Relaxed point defects in SrAg2GeS4 (P3221)

Each is one defect in a periodic cell, named by the atoms that it adds and removes. Nearby atoms may have rearranged, and its site needn't be the most stable one. Unless it was free, the lattice is the bulk crystal's, which may come from another functional.

One interstitial Ge atom (Ag18Ge10S36Sr9, charge +1, atomic moments summing to 0.6 μB), loosely relaxed in r2SCAN:
73
Lattice="9.7302 5.6178 0 0 11.2355 0 0 0 15.6537" pbc="T T T"
Sr 1.546 3.045 0.035
Ge 6.003 11.808 0.358
S 2.661 11.583 0.695
S 6.073 5.854 0.846
S 9.671 11.219 0.768
Ag 1.758 6.939 1.588
Ag 8.124 6.864 1.591
S 7.053 12.994 2.196
S 3.681 3.749 2.527
S 0.441 9.342 2.496
S 7.057 9.345 2.532
Ag 4.468 12.452 2.455
Ge 8.351 11.156 2.557
Ge 1.566 11.268 2.572
Ge 4.879 5.633 2.696
S 0.321 1.85 2.904
S 3.667 7.492 2.912
Ag 8.127 15.736 3.478
Ag 4.933 9.804 3.609
Ag 1.634 4.348 3.68
S 3.009 11.177 4.294
S 6.193 5.515 4.47
S 9.432 11.242 4.463
Sr 1.648 8.237 5.254
Sr 8.219 8.364 5.309
Sr 4.983 2.882 5.436
S 1.927 3.039 6.026
S 5.139 8.687 6.009
S 8.34 14.304 5.963
Ag 2.047 11.963 6.741
Ag 5.126 6.436 6.867
Ag 8.311 12.115 6.961
S 7.897 6.256 7.635
S 1.354 6.151 7.734
S 4.695 11.871 7.685
Ge 5.639 9.84 7.832
Ge 8.885 15.496 7.763
Ge 2.385 4.18 7.869
S 1.385 9.951 7.883
S 4.607 4.401 8.039
S 7.864 9.991 7.997
Ag 2.904 7.655 8.802
Ag 9.357 7.718 8.876
Ag 6.24 13.307 8.852
S 4.819 8.858 9.632
S 8.168 14.524 9.62
S 1.692 3.089 9.677
Sr 3.044 11.385 10.335
Sr 6.334 5.662 10.411
Sr 9.617 11.096 10.5
S 1.683 8.003 11.215
S 8.093 8.166 11.236
S 4.974 13.926 11.207
Ag 5.973 9.095 12.046
Ag 9.453 14.812 11.959
Ag 2.901 3.535 12.138
S 7.967 12.421 12.737
S 1.373 1.321 12.843
Ge 5.765 12.704 12.846
S 4.683 6.849 12.855
Ge 2.462 7.007 13.025
Ge 8.892 7.134 13.02
S 4.572 10.824 13.009
S 7.969 5.09 13.129
S 1.414 5.068 13.253
Ag 1.893 10.485 13.986
Ag 5.513 4.936 14.161
Ag 7.877 10.612 14.485
S 5.405 13.747 14.818
S 2.084 8.237 14.852
S 8.346 8.215 14.875
Sr 8.69 14.079 15.379
Sr 5.081 8.554 15.577

S in place of one Ag atom (Ag17Ge9S37Sr9, charge +1), loosely relaxed in r2SCAN:
72
Lattice="9.7302 5.6178 0 0 11.2355 0 0 0 15.6537" pbc="T T T"
Sr 1.702 2.909 0.02
Sr 4.852 8.591 0.043
S 6.09 5.813 0.724
S 9.341 11.399 0.804
S 2.873 11.359 0.869
Ag 1.616 6.806 1.61
Ag 8.06 6.954 1.571
Ag 4.825 12.496 1.646
S 3.682 3.779 2.508
S 0.427 9.367 2.456
S 6.863 9.397 2.511
Ge 4.885 5.659 2.576
Ge 8.107 11.243 2.642
Ge 1.591 11.256 2.687
S 6.868 13.099 2.749
S 0.364 1.875 2.785
S 3.613 7.491 2.758
Ag 8.06 15.547 3.479
Ag 1.602 4.4 3.58
Ag 4.825 9.946 3.739
S 6.202 5.572 4.361
S 2.817 11.076 4.548
S 9.372 11.115 4.474
Sr 1.538 8.167 5.143
Sr 5.082 13.996 5.242
Sr 8.138 8.267 5.251
S 2.052 3.035 5.938
S 8.202 14.214 5.945
S 5.128 8.59 6.036
Ag 5.443 6.303 6.835
Ag 1.977 11.968 6.849
Ag 8.153 12.007 6.875
S 1.401 6.232 7.64
Ge 2.484 4.307 7.695
S 7.951 6.233 7.697
Ge 8.778 15.419 7.735
S 1.298 9.759 7.764
S 4.632 11.727 7.755
Ge 5.662 9.741 7.855
S 4.682 4.328 8.002
S 7.887 9.883 7.958
Ag 2.898 7.683 8.867
Ag 6.169 13.198 8.863
S 0.892 1.578 8.962
S 1.752 3.291 9.608
S 8.083 14.433 9.609
S 4.948 8.684 9.677
Sr 6.43 5.878 10.375
Sr 9.424 11.268 10.386
Sr 2.989 11.032 10.494
S 1.604 8.168 11.212
S 8.273 8.199 11.208
S 4.841 13.515 11.21
Ag 9.295 14.843 12.012
Ag 3.085 3.606 12.175
Ag 6.317 9.232 12.154
S 1.447 1.305 12.93
S 4.602 6.936 12.913
S 7.87 12.547 12.883
S 1.385 5.091 13.029
Ge 2.374 7.099 13.005
Ge 8.95 7.122 13.024
S 7.847 5.177 13.133
Ge 5.641 12.613 13.064
S 4.681 10.609 13.266
Ag 5.048 4.831 13.999
Ag 8.471 10.504 14.025
Ag 1.927 10.487 14.092
S 1.812 8.194 14.856
S 8.482 8.242 14.884
S 5.171 13.826 14.876
Sr 8.225 14.215 15.588

S in place of one Ge atom (Ag18Ge8S37Sr9, charge +2), relaxed in r2SCAN:
72
Lattice="9.7302 5.6178 0 0 11.2355 0 0 0 15.6537" pbc="T T T"
Sr 1.574 2.978 0.034
S 6.362 5.716 0.814
S 9.354 11.509 0.781
S 2.705 11.309 0.954
Ag 1.702 6.746 1.619
Ag 4.636 12.675 1.642
Ag 8.102 7.265 1.673
S 0.608 9.144 2.433
S 6.774 9.51 2.373
S 3.73 3.795 2.578
Ge 5.062 5.599 2.618
S 1.521 11.042 2.616
Ge 8.087 11.29 2.599
S 3.748 7.404 2.716
S 0.406 2.226 2.803
S 6.807 13.108 2.777
Ag 1.543 4.418 3.466
Ag 8.202 15.303 3.508
Ag 4.768 9.867 3.688
S 2.693 10.981 4.299
S 6.377 5.516 4.403
S 9.338 11.087 4.441
Sr 8.162 8.262 5.166
Sr 1.768 8.149 5.331
Sr 5.098 14.05 5.333
S 2.029 3.075 5.95
S 5.048 8.636 5.987
S 8.444 14.233 5.987
Ag 5.25 6.35 6.765
Ag 8.326 12.003 6.852
Ag 1.851 12.09 6.852
S 4.68 11.818 7.646
S 1.411 6.147 7.722
S 7.959 6.173 7.671
Ge 2.468 4.177 7.828
Ge 5.637 9.806 7.798
Ge 8.942 15.403 7.826
S 7.868 9.894 7.9
S 1.438 9.964 7.915
S 4.691 4.358 8.013
Ag 9.499 7.636 8.802
Ag 6.253 13.212 8.834
Ag 2.915 7.646 8.861
S 1.714 3.137 9.648
S 4.894 8.795 9.625
S 8.198 14.378 9.649
Sr 6.361 5.642 10.397
Sr 3.097 11.28 10.422
Sr 9.58 11.191 10.456
S 8.192 8.146 11.197
S 4.927 13.689 11.229
S 1.67 8.059 11.256
Ag 6.139 9.192 12.004
Ag 2.967 3.571 12.098
Ag 9.456 14.827 12.096
S 4.672 6.833 12.859
S 7.855 12.574 12.921
S 1.378 1.282 12.993
Ge 2.45 7.017 13.05
Ge 8.881 7.082 13.016
S 7.865 5.092 13.12
Ge 5.628 12.638 13.051
S 1.408 5.047 13.198
S 4.616 10.66 13.196
Ag 1.799 10.362 13.976
Ag 8.416 10.525 14.038
Ag 5.107 4.797 14.073
S 8.314 8.257 14.822
S 2.045 8.16 14.908
S 5.064 13.769 14.902
Sr 5.078 8.467 15.537
Sr 8.049 14.244 15.598

S in place of one Ge atom (Ag18Ge8S37Sr9, charge +1, atomic moments summing to 0.7 μB), relaxed in r2SCAN:
72
Lattice="9.7302 5.6178 0 0 11.2355 0 0 0 15.6537" pbc="T T T"
Sr 1.54 3.003 0.081
S 6.368 5.682 0.791
S 9.355 11.519 0.784
S 2.643 11.34 0.95
Ag 1.751 6.723 1.566
Ag 8.146 7.177 1.645
Ag 4.649 12.572 1.625
S 0.587 9.095 2.398
S 6.798 9.506 2.42
S 3.776 3.781 2.6
Ge 5.091 5.591 2.612
S 1.453 11.021 2.606
Ge 8.108 11.295 2.614
S 3.791 7.406 2.681
S 0.379 2.289 2.817
S 6.793 13.092 2.757
Ag 1.599 4.443 3.509
Ag 8.203 15.25 3.508
Ag 4.738 9.936 3.623
S 2.626 10.935 4.286
S 6.431 5.546 4.382
S 9.376 11.158 4.443
Sr 8.154 8.319 5.145
Sr 1.705 8.105 5.29
Sr 5.143 14.085 5.344
S 2.072 3.067 5.962
S 5.054 8.664 5.967
S 8.413 14.242 6.016
Ag 5.291 6.356 6.726
Ag 1.87 12.075 6.836
Ag 8.333 12.013 6.908
S 1.398 6.135 7.719
S 7.96 6.22 7.651
S 4.678 11.822 7.656
Ge 2.483 4.181 7.833
Ge 5.622 9.8 7.798
Ge 8.911 15.437 7.834
S 7.854 9.895 7.926
S 1.412 9.967 7.919
S 4.702 4.396 8.024
Ag 2.853 7.697 8.843
Ag 9.512 7.66 8.789
Ag 6.228 13.246 8.851
S 4.869 8.786 9.624
S 1.73 3.143 9.655
S 8.155 14.455 9.671
Sr 6.353 5.704 10.378
Sr 3.097 11.277 10.417
Sr 9.574 11.146 10.471
S 1.633 8.02 11.247
S 8.193 8.152 11.205
S 4.905 13.657 11.244
Ag 6.121 9.164 12.002
Ag 2.948 3.53 12.134
Ag 9.452 14.828 12.106
S 4.668 6.808 12.85
S 7.851 12.563 12.902
S 1.373 1.287 13.004
Ge 2.447 7.017 13.043
Ge 8.876 7.096 13.028
S 7.862 5.107 13.112
Ge 5.626 12.608 13.052
S 1.418 5.042 13.229
S 4.614 10.632 13.204
Ag 1.809 10.373 13.987
Ag 5.115 4.771 14.079
Ag 8.47 10.547 14.055
S 8.308 8.266 14.831
S 2.084 8.168 14.895
S 5.091 13.73 14.91
Sr 5.113 8.43 15.543
Sr 8.058 14.235 15.596

Ag in place of one S atom (Ag19Ge9S35Sr9, charge +1), relaxed in r2SCAN:
72
Lattice="9.7302 5.6178 0 0 11.2355 0 0 0 15.6537" pbc="T T T"
Ag 8.001 8.242 0.05
S 6.118 6.102 0.721
S 3.01 11.313 0.682
S 9.435 11.269 0.682
Ag 5.003 12.336 1.533
Ag 1.635 6.786 1.583
Ag 8.253 6.214 1.889
S 7.053 9.287 2.276
S 0.532 1.837 2.494
S 3.908 3.789 2.489
S 0.521 9.368 2.46
Ge 1.793 11.226 2.537
Ge 8.226 11.179 2.539
Ge 4.986 5.743 2.61
S 6.98 13.025 2.705
S 3.579 7.466 2.823
Ag 4.935 9.724 3.441
Ag 1.761 4.275 3.526
Ag 8.193 15.314 3.73
S 6.374 5.622 4.342
S 9.485 11.032 4.348
S 3.09 11.139 4.326
Sr 5.024 13.919 5.221
Sr 1.751 8.337 5.289
Sr 8.289 8.277 5.271
S 1.843 2.966 5.933
S 5.183 8.655 5.941
S 8.347 14.22 6.049
Ag 2.079 11.898 6.696
Ag 5.164 6.391 6.788
Ag 8.568 11.918 6.761
S 4.713 11.828 7.629
S 1.413 6.139 7.676
S 7.874 6.189 7.701
Ge 2.375 4.123 7.756
Ge 5.64 9.797 7.794
S 4.597 4.316 7.871
Ge 8.87 15.434 7.853
S 7.862 9.934 7.966
S 1.371 9.956 7.959
Ag 2.845 7.696 8.868
Ag 6.103 13.383 8.866
Ag 9.225 7.738 8.983
S 1.651 3.073 9.592
S 4.835 8.842 9.63
S 8.119 14.457 9.689
Sr 3.096 11.427 10.317
Sr 9.504 11.154 10.433
Sr 6.362 5.701 10.522
S 1.493 8.005 11.202
S 4.949 13.877 11.261
S 8.117 8.247 11.396
Ag 2.749 3.444 11.96
Ag 6.007 9.248 12.041
Ag 9.29 14.893 12.081
S 4.506 6.965 12.944
S 7.861 12.445 12.899
Ge 2.28 7.032 13.015
Ge 5.651 12.727 13.022
S 1.279 1.441 13.083
S 4.496 10.819 13.09
S 1.391 5 13.249
S 7.92 5.256 13.311
Ge 8.784 7.401 13.399
Ag 8.568 10.249 13.947
Ag 1.596 10.448 13.912
Ag 5.362 4.959 14.055
S 1.704 8.22 14.819
S 5.258 13.892 14.882
Sr 8.293 14.058 15.549
Sr 2.207 2.977 15.601
Sr 4.533 8.739 15.58

Ag in place of one S atom (Ag19Ge9S35Sr9, charge -1), loosely relaxed in r2SCAN:
72
Lattice="9.7302 5.6178 0 0 11.2355 0 0 0 15.6537" pbc="T T T"
S 6.161 5.963 0.713
S 2.996 11.184 0.657
S 9.308 11.476 0.837
Ag 4.971 12.278 1.51
Ag 1.634 6.863 1.591
Ag 8.21 6.544 1.841
S 3.774 3.767 2.398
S 0.418 9.374 2.359
S 0.591 1.859 2.484
Ge 1.73 11.182 2.492
Ge 4.942 5.661 2.564
S 7.152 9.312 2.723
Ge 8.18 11.271 2.73
S 3.638 7.472 2.768
S 6.82 13.044 2.843
Ag 1.692 4.445 3.451
Ag 4.958 9.876 3.557
Ag 8.1 15.435 3.565
S 2.949 11.02 4.326
S 6.234 5.56 4.355
S 9.575 11.287 4.461
Sr 1.617 8.293 5.176
Sr 5.021 14.017 5.213
Sr 8.428 8.52 5.396
S 1.911 3.035 5.905
S 5.327 8.701 6.004
S 8.352 14.319 6.004
Ag 2.096 11.984 6.702
Ag 5.185 6.452 6.856
Ag 8.556 12.13 7.039
S 1.531 6.272 7.532
S 7.952 6.341 7.555
S 4.776 11.883 7.576
Ge 2.399 4.238 7.721
Ge 8.905 15.583 7.762
S 4.623 4.354 7.884
Ge 5.68 9.841 7.864
S 1.407 9.987 7.888
S 7.905 10.062 8.092
Ag 2.999 7.695 8.849
Ag 6.226 13.378 8.823
Ag 9.242 7.727 9.078
S 1.656 3.195 9.545
S 8.102 14.689 9.609
S 4.882 8.927 9.703
Sr 3.151 11.529 10.197
Sr 6.355 5.783 10.565
Sr 9.32 10.804 10.804
S 1.459 7.571 11.111
S 4.982 13.959 11.195
S 8.128 8.061 11.424
Ag 2.768 3.477 11.946
Ag 9.452 14.72 11.92
S 1.541 1.14 12.634
S 4.53 10.755 12.79
S 7.812 12.498 12.879
Ge 5.588 12.693 12.922
Ge 2.273 6.799 13.01
S 4.501 6.861 12.965
Ag 6.378 9.046 12.978
S 7.998 5.017 13.164
Ge 9.048 7.12 13.348
S 1.306 4.825 13.371
Ag 1.856 10.25 13.676
Ag 5.469 4.851 13.969
Ag 7.859 10.658 14.621
S 1.664 8.101 14.73
S 5.153 13.793 14.827
Ag 7.651 8.13 15.29
Sr 2.085 2.659 15.371
Sr 8.222 14.18 15.451
Sr 4.505 8.623 15.625

Ag in place of one S atom (Ag19Ge9S35Sr9, charge -3), loosely relaxed in r2SCAN:
72
Lattice="9.7302 5.6178 0 0 11.2355 0 0 0 15.6537" pbc="T T T"
Sr 4.637 8.744 0.111
S 6.237 6.168 0.467
S 2.788 11.173 0.692
S 9.423 11.526 0.845
Ag 4.817 12.267 1.556
Ag 1.695 7.015 1.653
Ag 8 6.572 1.982
Ge 4.538 5.595 2.214
S 3.476 3.148 2.478
S 0.294 9.42 2.481
Ge 1.6 11.229 2.593
S 0.351 1.841 2.689
S 7.078 9.429 2.716
Ge 8.206 11.327 2.69
S 6.826 13.076 2.699
S 3.631 7.851 2.812
Ag 1.702 4.49 3.373
Ag 4.892 10.04 3.621
Ag 7.925 15.471 3.655
S 5.898 5.438 4.179
S 2.856 11.164 4.423
S 9.583 11.315 4.436
Sr 4.8 13.989 5.023
Sr 1.782 8.345 5.103
Sr 8.44 8.56 5.316
S 1.861 3.149 6.005
S 5.341 8.695 5.991
S 8.52 14.329 5.991
Ag 5.377 6.325 6.599
Ag 1.979 12.124 6.823
Ag 8.665 12.145 7.093
S 1.625 6.39 7.489
S 8.027 6.356 7.509
S 4.808 11.886 7.536
Ge 8.978 15.597 7.748
Ge 2.441 4.355 7.783
Ge 5.733 9.851 7.825
S 4.667 4.393 7.925
S 1.475 10.061 7.966
S 7.96 10.061 8.09
Ag 6.286 13.394 8.713
Ag 2.979 7.807 8.953
Ag 9.359 7.71 9.055
S 1.666 3.333 9.613
S 8.136 14.688 9.575
S 4.964 8.953 9.685
Sr 3.275 11.524 10.185
Sr 6.322 5.694 10.514
Sr 9.228 10.683 10.958
S 1.436 7.395 11.095
S 5.024 13.898 11.195
S 8.116 7.939 11.375
Ag 9.544 14.634 11.889
Ag 2.788 3.314 12.061
S 1.541 1.011 12.495
S 4.558 6.801 12.822
S 4.6 10.717 12.814
Ge 2.35 6.719 13
Ag 6.47 9.032 12.999
S 7.838 12.508 12.965
Ge 5.617 12.676 12.968
S 8.042 4.893 13.081
Ge 9.092 6.986 13.279
S 1.363 4.762 13.437
Ag 1.95 10.197 13.645
Ag 5.522 4.842 14.005
Ag 8.077 10.56 14.604
S 1.826 8.056 14.712
S 5.094 13.781 14.837
Ag 7.778 8.021 15.227
Sr 8.16 14.233 15.545
Sr 1.937 2.722 15.652

Ag in place of one Sr atom (Ag19Ge9S36Sr8, charge -1), relaxed in r2SCAN:
72
Lattice="9.7302 5.6178 0 0 11.2355 0 0 0 15.6537" pbc="T T T"
Sr 1.684 2.95 0.038
S 6.157 5.799 0.809
S 2.841 11.393 0.763
S 9.403 11.404 0.779
Ag 1.663 6.953 1.461
Ag 8.116 6.939 1.628
Ag 4.862 12.389 1.608
S 0.371 9.393 2.43
S 3.727 3.753 2.495
S 6.962 9.386 2.524
Ge 4.902 5.646 2.629
Ge 1.645 11.235 2.608
Ge 8.172 11.26 2.616
S 3.654 7.498 2.717
S 6.889 13.083 2.73
S 0.409 1.859 2.809
Ag 1.639 4.262 3.592
Ag 4.867 9.976 3.572
Ag 8.062 15.565 3.609
S 2.874 11.053 4.433
S 9.474 11.144 4.406
S 6.148 5.558 4.465
Sr 1.571 8.194 5.031
Sr 8.21 8.283 5.284
Sr 5.01 13.967 5.255
S 1.923 3.04 6.029
S 5.228 8.668 6.006
S 8.111 14.143 5.991
Ag 8.698 11.925 6.861
Ag 1.787 12.014 6.857
Ag 5.157 6.442 6.965
S 1.552 6.322 7.547
S 4.771 11.892 7.517
S 1.216 9.796 7.632
Ge 2.386 4.27 7.821
S 7.855 6.127 7.765
Ge 5.731 9.899 7.776
Ge 8.715 15.308 7.771
S 4.606 4.35 8.03
S 7.946 9.908 7.989
Ag 9.485 7.504 8.911
Ag 3.025 7.701 8.906
Ag 5.932 13.272 9.135
Ag 2.946 10.744 9.244
S 1.484 3.413 9.64
S 4.875 9.07 9.666
S 8.152 14.299 9.662
Sr 9.374 11.29 10.469
Sr 6.353 5.409 10.586
S 1.626 7.825 11.184
S 8.123 7.966 11.242
S 4.976 13.926 11.4
Ag 2.636 3.153 11.913
Ag 6.163 9.213 11.98
Ag 9.654 14.935 12.036
S 4.678 6.876 12.847
S 7.933 12.608 12.911
Ge 2.452 6.929 13.035
S 1.342 1.326 13.121
Ge 8.862 7.053 13.13
Ge 5.708 12.738 13.107
S 7.991 5.001 13.235
S 1.498 4.94 13.294
S 4.857 10.696 13.358
Ag 2.308 10.418 13.662
Ag 8.617 10.523 13.952
Ag 5.2 4.874 14.08
S 2.013 8.226 14.773
S 8.27 8.279 14.875
S 5.2 13.856 14.955
Sr 5.042 8.568 15.596
Sr 8.192 14.172 15.618

Sr in place of one S atom (Ag18Ge9S35Sr10, charge +2), relaxed in r2SCAN:
72
Lattice="9.7302 5.6178 0 0 11.2355 0 0 0 15.6537" pbc="T T T"
Sr 4.365 8.85 0.164
Sr 8.351 7.681 0.463
S 9.207 10.943 0.624
S 2.611 11.56 0.667
S 5.92 6.164 0.821
Ag 1.464 6.498 1.434
Ag 4.715 12.487 1.392
S 3.55 3.731 2.178
S 6.756 9.221 2.428
S 0.364 9.343 2.392
Ge 4.643 5.639 2.545
Ge 8.016 11.045 2.54
Ge 1.523 11.235 2.591
S 6.76 12.884 2.601
S 3.28 7.384 2.819
S 0.14 1.751 2.905
Ag 1.482 4.143 3.384
Ag 7.746 6.37 3.398
Ag 4.676 9.66 3.658
Ag 7.951 14.872 3.652
S 2.86 11.126 4.344
S 9.374 11.154 4.286
S 5.878 5.218 4.351
Sr 1.492 8.367 5.166
Sr 4.821 13.664 5.178
Sr 8.561 8.563 5.665
S 1.92 3.098 5.904
S 5.496 8.71 5.963
S 8.27 14.271 6.106
Ag 5.172 6.449 6.726
Ag 8.521 11.996 6.829
Ag 1.854 12.123 6.855
S 1.521 6.341 7.49
S 7.918 6.247 7.631
Ge 2.441 4.314 7.701
S 4.675 11.821 7.689
S 4.657 4.346 7.813
Ge 5.737 9.862 7.843
S 1.414 10.009 7.896
Ge 8.917 15.519 7.857
S 7.937 10.103 8.182
Ag 2.94 7.807 8.785
Ag 6.259 13.33 8.776
Ag 9.443 7.655 8.894
S 1.573 3.43 9.524
S 4.985 8.774 9.629
S 8.163 14.566 9.718
Sr 6.097 5.684 10.241
Sr 9.661 11.65 10.27
Sr 3.232 11.161 10.474
S 8.096 7.762 11.142
S 1.679 8.359 11.235
S 5.09 13.708 11.183
Ag 2.98 3.534 11.672
Ag 6.363 9.198 12.083
Ag 9.169 14.925 12.207
S 1.633 1.321 12.694
S 1.546 5.11 12.894
S 4.68 7.028 12.916
Ge 2.463 7.149 12.921
S 8.102 12.434 12.87
Ge 5.885 12.694 12.984
Ge 9.192 7.515 13.052
S 4.866 10.732 13.236
Ag 8.809 10.017 13.699
S 8.41 5.437 13.892
Ag 5.783 5.114 13.994
Ag 1.517 10.454 14.026
S 1.734 8.122 14.81
S 5.538 13.981 14.777
Sr 2.638 3.17 14.963
Sr 8.452 13.917 15.59

Ge in place of one S atom (Ag18Ge10S35Sr9, charge -2), loosely relaxed in r2SCAN:
72
Lattice="9.7302 5.6178 0 0 11.2355 0 0 0 15.6537" pbc="T T T"
Sr 8.224 14.178 0.046
Sr 4.85 8.612 0.172
S 6.09 5.872 0.746
S 9.296 11.406 0.738
S 2.985 11.321 0.77
Ag 4.891 12.599 1.547
Ag 1.568 6.888 1.551
Ag 8.091 6.882 1.661
S 3.638 3.75 2.289
Ge 4.82 5.615 2.545
S 0.46 9.418 2.484
Ge 1.746 11.244 2.616
Ge 8.164 11.32 2.634
S 0.465 1.847 2.723
S 7.031 9.394 2.657
S 3.581 7.461 2.77
S 6.89 13.135 2.792
Ag 1.635 4.205 3.575
Ag 8.144 15.722 3.572
Ag 5.044 9.505 4.044
S 9.61 11.342 4.326
S 6.033 5.403 4.368
S 3.062 11.099 4.37
Sr 1.593 8.347 5.313
Sr 8.548 8.657 5.357
Sr 5.011 13.828 5.39
S 8.269 14.436 5.948
S 1.866 3.002 5.969
S 4.497 8.566 6.303
Ag 8.255 12.066 6.554
Ag 5.33 6.324 6.74
Ag 2.111 11.843 6.703
S 7.916 6.456 7.451
S 1.316 6.11 7.737
Ge 2.389 4.162 7.808
S 4.462 11.961 7.774
Ge 8.692 15.622 7.789
Ge 5.417 9.91 7.901
S 4.596 4.303 7.952
S 1.18 9.959 7.987
Ge 7.741 10.297 8.168
Ag 9.064 8.251 8.75
Ag 2.757 7.619 8.922
Ag 6.979 12.472 9.24
S 1.701 3.02 9.596
S 7.654 14.931 9.618
S 4.595 8.929 9.804
Sr 6.009 6.181 10.065
Sr 2.82 11.368 10.228
Sr 9.707 10.969 10.627
S 4.984 13.308 11.162
S 1.508 7.928 11.278
S 8.203 7.932 11.286
Ag 9.077 14.616 11.667
Ag 3.179 3.525 11.938
Ag 6.226 9.201 11.921
S 1.497 1.217 12.837
S 4.645 6.922 12.826
Ge 2.422 6.976 13.05
S 7.958 12.485 12.985
Ge 9.003 6.914 13.101
Ge 5.728 12.564 13.092
S 1.605 4.9 13.225
S 8.151 4.899 13.408
S 4.921 10.529 13.496
Ag 5.566 4.882 13.744
Ag 2.298 10.405 13.859
Ag 8.411 10.346 13.997
S 1.928 8.176 14.844
S 5.187 13.895 14.782
S 8.604 8.128 14.91
Sr 1.86 2.841 15.552

Ge in place of one S atom (Ag18Ge10S35Sr9, charge -1, atomic moments summing to 0.6 μB), relaxed in r2SCAN:
72
Lattice="9.7302 5.6178 0 0 11.2355 0 0 0 15.6537" pbc="T T T"
Sr 8.212 14.156 0.041
Sr 4.854 8.667 0.231
S 6.037 5.892 0.736
S 2.962 11.326 0.763
S 9.275 11.411 0.837
Ag 4.87 12.609 1.515
Ag 8.107 6.816 1.587
Ag 1.561 6.867 1.575
S 3.638 3.768 2.419
S 0.465 9.41 2.506
Ge 4.827 5.648 2.573
S 6.974 9.365 2.636
Ge 1.727 11.256 2.608
S 0.451 1.862 2.681
Ge 8.083 11.301 2.7
S 3.544 7.464 2.811
S 6.836 13.14 2.81
Ag 8.12 15.671 3.544
Ag 1.572 4.327 3.568
Ag 4.942 9.594 3.928
S 6.115 5.522 4.359
S 3.034 11.165 4.371
S 9.434 11.245 4.476
Sr 8.505 8.356 5.176
Sr 1.585 8.363 5.305
Sr 4.92 13.911 5.28
S 1.813 3.008 5.966
S 8.241 14.406 5.98
S 4.524 8.563 6.217
Ag 5.278 6.317 6.735
Ag 2.079 11.881 6.728
Ag 8.521 12.134 6.868
S 7.895 6.443 7.462
S 1.367 6.143 7.749
S 4.502 11.982 7.689
Ge 2.377 4.151 7.794
Ge 5.384 9.915 7.79
Ge 8.692 15.619 7.788
S 4.583 4.293 7.918
S 1.187 9.963 7.971
Ge 7.716 10.22 8.221
Ag 9.088 8.202 8.765
Ag 2.777 7.687 8.955
Ag 6.9 12.524 9.156
S 1.705 3.034 9.602
S 7.672 14.916 9.62
S 4.675 8.979 9.746
Sr 6.031 6.157 10.053
Sr 2.845 11.376 10.208
Sr 0.005 5.363 10.641
S 5.033 13.267 11.154
S 1.52 7.941 11.274
S 8.204 7.952 11.298
Ag 9.08 14.621 11.687
Ag 3.217 3.506 11.914
Ag 6.181 9.114 12.002
S 1.531 1.212 12.805
S 4.659 6.879 12.75
Ge 2.448 6.966 13.033
S 7.983 12.47 12.992
Ge 9.043 6.926 13.096
Ge 5.752 12.533 13.106
S 1.634 4.888 13.206
S 8.179 4.915 13.42
S 4.911 10.525 13.519
Ag 5.605 4.885 13.741
Ag 2.254 10.396 13.88
Ag 8.526 10.375 14.047
S 1.975 8.144 14.847
S 5.193 13.899 14.769
S 8.669 8.132 14.911
Sr 1.922 2.844 15.542

Ge in place of one Ag atom (Ag17Ge10S36Sr9, charge +3), loosely relaxed in r2SCAN:
72
Lattice="9.7302 5.6178 0 0 11.2355 0 0 0 15.6537" pbc="T T T"
Sr 4.72 8.639 0.117
Sr 8.212 14.185 0.082
S 6.082 5.85 0.801
S 2.992 11.344 0.769
S 9.306 11.375 0.794
Ag 8.125 7.005 1.389
Ag 4.854 12.688 1.563
Ag 1.553 6.767 1.703
S 6.824 9.339 2.321
S 3.644 3.779 2.493
S 0.504 9.353 2.525
S 0.458 1.848 2.586
Ge 4.895 5.624 2.649
Ge 1.702 11.229 2.569
Ge 8.022 11.199 2.595
S 6.882 13.099 2.817
S 3.564 7.413 2.863
Ag 1.546 4.385 3.548
Ag 8.127 15.512 3.566
Ag 4.847 9.707 3.677
S 3.023 11.172 4.374
S 6.179 5.425 4.456
S 9.197 10.875 4.464
Sr 8.13 8.018 4.812
Sr 4.822 13.827 5.096
Sr 1.806 8.45 5.249
S 1.769 2.941 5.96
S 5.261 8.482 6.043
S 8.509 14.474 6.096
Ag 8.643 12.069 6.661
Ag 5.016 6.194 6.846
Ag 2.209 11.921 6.78
Ge 2.238 4.127 7.728
S 1.389 6.189 7.707
S 8.229 6.415 7.679
S 4.895 11.7 7.699
Ge 5.663 9.624 7.878
Ge 9.116 15.495 7.946
S 4.449 4.169 8.043
S 7.976 9.933 8.133
S 1.585 9.978 8.096
Ag 6.407 13.243 8.722
Ag 2.952 7.611 8.888
Ge 8.952 8.066 9.05
S 1.307 3.066 9.593
S 4.995 8.625 9.715
S 8.128 14.602 9.718
Sr 9.596 11.768 10.446
Sr 3.219 11.07 10.528
Sr 5.948 5.382 10.645
S 7.991 7.733 11.093
S 4.876 13.671 11.144
S 1.76 8.33 11.255
Ag 3.059 3.668 12.103
Ag 6.338 9.194 12.201
Ag 9.412 14.821 12.16
S 1.518 1.245 12.793
S 1.399 5.163 12.934
S 7.87 12.585 12.879
Ge 9.066 6.899 13.022
S 4.644 7.011 12.973
Ge 2.412 7.156 13.033
Ge 5.64 12.714 13.017
S 4.717 10.695 13.198
S 7.867 5.068 13.264
Ag 8.442 10.504 13.932
Ag 5.054 4.946 14.136
Ag 1.962 10.482 14.112
S 8.549 8.238 14.682
S 5.147 13.891 14.826
S 1.789 8.179 14.889
Sr 1.812 2.905 15.612
